Computed properties of Sc2SiGeTe6 (R3)

Sc2SiGeTe6 was modelled from ScSiSe3 (R-3; itself a constructed crystal) by replacing 50% of the Si by Ge in an ordered pattern, then replacing Se by Te.

How was it computed?
r2SCAN+D3(BJ): meta-GGA DFT (our DFT code), gave the structure
HSE06+D3(BJ): hybrid DFT (our DFT code), relaxed for itself
rVV10: plane-wave DFT (our DFT code), relaxed for itself

Computing times, on virtual CPUs of a shared AMD EPYC server
Method | k-points | One run
r2SCAN+D3(BJ) (our DFT code) | 5×5×5 | 1.9 min on 1 CPU
rVV10 (our DFT code) | 5×5×5 | 74 s on 1 CPU
r2SCAN+rVV10 (VASP) | 5×5×5 | not given
DD-RSH-CAM (our DFT code) | 3×3×3 | 71 s on 2 CPUs
HSE06+D3(BJ) (our DFT code) | 3×3×3 | 64 s on 2 CPUs
One run is the wall time to compute the 10-atom cell from scratch, at fixed geometry with those k-points, plus any analysis of its bands, orbitals and charges, which differs between methods. One run of DD-RSH-CAM (our DFT code) leaves out the run for its permittivity. Semilocal runs correct the energies, forces and stresses of HSE06+D3(BJ) (our DFT code) for a coarse k-mesh, and a single run's time leaves them out.

Spin-orbit coupling is left out of the properties listed below, though the crystal holds Te. HSE06+D3(BJ) (our DFT code): In tests on layered crystals, this functional made a layer's own lattice about 1% too small, and put the layers about 3% too close. The HSE06+D3(BJ) k-mesh is coarse, which can put its gap about 0.05 eV off.

Where are the atoms?
The crystal is trigonal (R3). Its primitive cell in POSCAR format:
Sc2SiGeTe6
1.0
-3.5241 2.0347 -7.1369
3.5241 2.0347 -7.1369
0 -4.0693 -7.1369
Ge Si Sc Te
1 1 2 6
Direct
0.5532 0.5532 0.5532
0.4441 0.4441 0.4441
0.8341 0.8341 0.8341
0.1668 0.1668 0.1668
0.7562 0.0698 0.4145
0.2357 0.9392 0.5864
0.0698 0.4145 0.7562
0.9392 0.5864 0.2357
0.4145 0.7562 0.0698
0.5864 0.2357 0.9392

What does the calculation predict?
Property | Method and value
Band gap (eV) | r2SCAN+D3(BJ) gives 0.80, HSE06+D3(BJ) gives 0.99, rVV10 gives 0.51
Formation energy (eV/atom) | r2SCAN+D3(BJ) gives −0.798, HSE06+D3(BJ) gives −0.807, rVV10 gives −0.633
Volume per atom (Å³) | r2SCAN+D3(BJ) gives 30.70, HSE06+D3(BJ) gives 28.48, rVV10 gives 31.42
Bulk modulus (GPa) | HSE06+D3(BJ) gives 34, rVV10 gives 28

In r2SCAN+D3(BJ) the gap is indirect; the valence edge is mainly Te p. The hybrid DD-RSH-CAM in our DFT code disagrees on the band gap, giving 1.27 eV.

What is known of its stability?
At 0 K, r2SCAN+D3(BJ) finds no imaginary vibration at the zone centre.